Relaxed crystal structures

TiGeSi (C2/c), relaxed in LDA:
{"group": "C2/c", "cell": {"a": 4.836, "b": 8.298, "c": 4.907, "beta": 119.42}, "sites": [["Ti", "4e", 0, 0.1243, 0.25], ["Ge", "4e", 0, 0.7942, 0.25], ["Si", "4e", 0, 0.4619, 0.25]]}
